Relaxed crystal structures

Na3Sb5O13 (R3m), relaxed in r2SCAN:
{"group": "R3m", "cell": {"a": 7.319, "c": 17.734}, "sites": [["Sb", "3a", 0, 0, 0], ["Sb", "9b", 0.4999, 0.5001, 0.5], ["Sb", "3a", 0, 0, 0.4996], ["Na", "9b", 0.4883, 0.5117, 0.003], ["O", "3a", 0, 0, 0.3959], ["O", "9b", 0.8664, 0.1336, 0.0587], ["O", "9b", 0.1327, 0.8673, 0.941], ["O", "9b", 0.1341, 0.8659, 0.1901], ["O", "9b", 0.8651, 0.1349, 0.8113]]}

Sb6O13 (Cm), relaxed in r2SCAN:
{"group": "Cm", "cell": {"a": 12.836, "b": 7.24, "c": 7.394, "beta": 125.35}, "sites": [["Sb", "2a", 0, 0, 0], ["Sb", "2a", 0.011, 0, 0.5079], ["Sb", "4b", 0.2552, 0.2386, 0.0706], ["Sb", "4b", 0.257, 0.2493, 0.5226], ["O", "2a", 0.0733, 0, 0.8237], ["O", "2a", 0.3222, 0, 0.5712], ["O", "2a", 0.3379, 0, 0.1443], ["O", "2a", 0.6942, 0, 0.4397], ["O", "2a", 0.9414, 0, 0.1907], ["O", "4b", 0.1294, 0.1985, 0.5787], ["O", "4b", 0.141, 0.1879, 0.1849], ["O", "4b", 0.3719, 0.309, 0.413], ["O", "4b", 0.3854, 0.2989, 0.8348]]}

Li3Sb5O13 (R3), relaxed in r2SCAN:
{"group": "R3", "cell": {"a": 7.3, "c": 17.665}, "sites": [["Sb", "3a", 0, 0, 0], ["Sb", "9b", 0.5004, 0.5, 0.5004], ["Sb", "3a", 0, 0, 0.4998], ["Li", "9b", 0.2225, 0.9584, 0.3487], ["O", "3a", 0, 0, 0.3927], ["O", "9b", 0.8861, 0.1507, 0.0592], ["O", "9b", 0.1399, 0.8737, 0.9417], ["O", "9b", 0.134, 0.8642, 0.1893], ["O", "9b", 0.8633, 0.1347, 0.8111]]}

Li3Sb5O13 (R3), relaxed in PBEsol:
{"group": "R3", "cell": {"a": 7.316, "c": 17.709}, "sites": [["Sb", "3a", 0, 0, 0], ["Sb", "9b", 0.5005, 0.5, 0.5004], ["Sb", "3a", 0, 0, 0.4984], ["Li", "9b", 0.2217, 0.9582, 0.3486], ["O", "3a", 0, 0, 0.3909], ["O", "9b", 0.8864, 0.1527, 0.0588], ["O", "9b", 0.1409, 0.8729, 0.9422], ["O", "9b", 0.1354, 0.8628, 0.1902], ["O", "9b", 0.8621, 0.1357, 0.8103]]}

Cd3Sb5O14 (R-3m), relaxed in r2SCAN:
{"group": "R-3m", "cell": {"a": 7.375, "c": 18.064}, "sites": [["Sb", "3a", 0, 0, 0], ["Sb", "9d", 0.5, 0, 0.5], ["Sb", "3b", 0, 0, 0.5], ["Cd", "9e", 0.5, 0, 0], ["O", "6c", 0, 0, 0.3755], ["O", "18h", 0.8672, 0.1328, 0.0591], ["O", "18h", 0.1338, 0.8662, 0.1904]]}

Cd3Sb5O14 (P1), relaxed in r2SCAN:
{"group": "P1", "cell": {"a": 7.365, "b": 7.381, "c": 7.395, "alpha": 60.13, "beta": 60.19, "gamma": 60.12}, "sites": [["Sb", "1a", 0, 0, 0], ["Sb", "1a", 0.4914, 0.0042, 0.0035], ["Sb", "1a", -0.0043, 0.5059, -0.0014], ["Sb", "1a", -0.0023, 0.0002, 0.502], ["Sb", "1a", 0.535, 0.4669, 0.486], ["Cd", "1a", 0.5067, 0.4942, -0.0085], ["Cd", "1a", 0.5053, -0.0172, 0.495], ["Cd", "1a", 0.0147, 0.4998, 0.5038], ["O", "1a", 0.3984, 0.3595, 0.37], ["O", "1a", 0.6462, 0.6134, 0.6223], ["O", "1a", 0.3248, 0.9259, 0.9242], ["O", "1a", 0.9279, 0.3228, 0.9293], ["O", "1a", 0.9271, 0.929, 0.323], ["O", "1a", 0.677, 0.0719, 0.0706], ["O", "1a", 0.072, 0.6744, 0.0777], ["O", "1a", 0.0705, 0.0767, 0.6754], ["O", "1a", 0.8958, 0.3305, 0.3283], ["O", "1a", 0.3133, 0.9463, 0.3213], ["O", "1a", 0.3149, 0.3259, 0.9352], ["O", "1a", 0.0479, 0.686, 0.6834], ["O", "1a", 0.6666, 0.0972, 0.673], ["O", "1a", 0.6688, 0.6786, 0.0824]]}

NaCd2Sb5O14 (C2), relaxed in r2SCAN:
{"group": "C2", "cell": {"a": 12.602, "b": 7.294, "c": 7.349, "beta": 124.79}, "sites": [["Na", "2a", 0, 0, 0], ["Cd", "4c", 0.2447, 0.7576, 0.5013], ["Sb", "2a", 0, 0.4958, 0], ["Sb", "2b", 0, 0.0205, 0.5], ["Sb", "2b", 0, 0.4955, 0.5], ["Sb", "4c", 0.2494, 0.7416, 0.998], ["O", "4c", 0.0715, 0.4958, 0.3222], ["O", "4c", 0.1164, 0.2851, 0.6757], ["O", "4c", 0.1254, 0.2988, 0.0717], ["O", "4c", 0.126, 0.6938, 0.0745], ["O", "4c", 0.1296, 0.6819, 0.6811], ["O", "4c", 0.1349, 0.014, 0.4074], ["O", "4c", 0.1767, 0.9917, 0.924]]}

Li3Sb5O13 (P1), relaxed in r2SCAN:
{"group": "P1", "cell": {"a": 7.227, "b": 7.24, "c": 7.242, "alpha": 60.79, "beta": 61.02, "gamma": 60.93}, "sites": [["Sb", "1a", 0, 0, 0], ["Sb", "1a", 0.4975, -0.0007, 0.0059], ["Sb", "1a", 0.9976, 0.5056, -0.0037], ["Sb", "1a", 0.007, -0.0018, 0.4967], ["Sb", "1a", 0.5297, 0.4496, 0.5241], ["Li", "1a", 0.5583, 0.0758, 0.3832], ["Li", "1a", 0.3986, 0.5735, 0.0964], ["Li", "1a", 0.0913, 0.3935, 0.5757], ["O", "1a", 0.4022, 0.3776, 0.4012], ["O", "1a", 0.9454, 0.3228, 0.9094], ["O", "1a", 0.9087, 0.9448, 0.3233], ["O", "1a", 0.3217, 0.9087, 0.9488], ["O", "1a", 0.0823, 0.6745, 0.0689], ["O", "1a", 0.0647, 0.0839, 0.6767], ["O", "1a", 0.6777, 0.0714, 0.0758], ["O", "1a", 0.3221, 0.9468, 0.3219], ["O", "1a", 0.3244, 0.3246, 0.91], ["O", "1a", 0.9107, 0.3262, 0.3216], ["O", "1a", 0.6738, 0.0934, 0.6755], ["O", "1a", 0.6764, 0.6801, 0.0699], ["O", "1a", 0.0698, 0.6814, 0.6743]]}
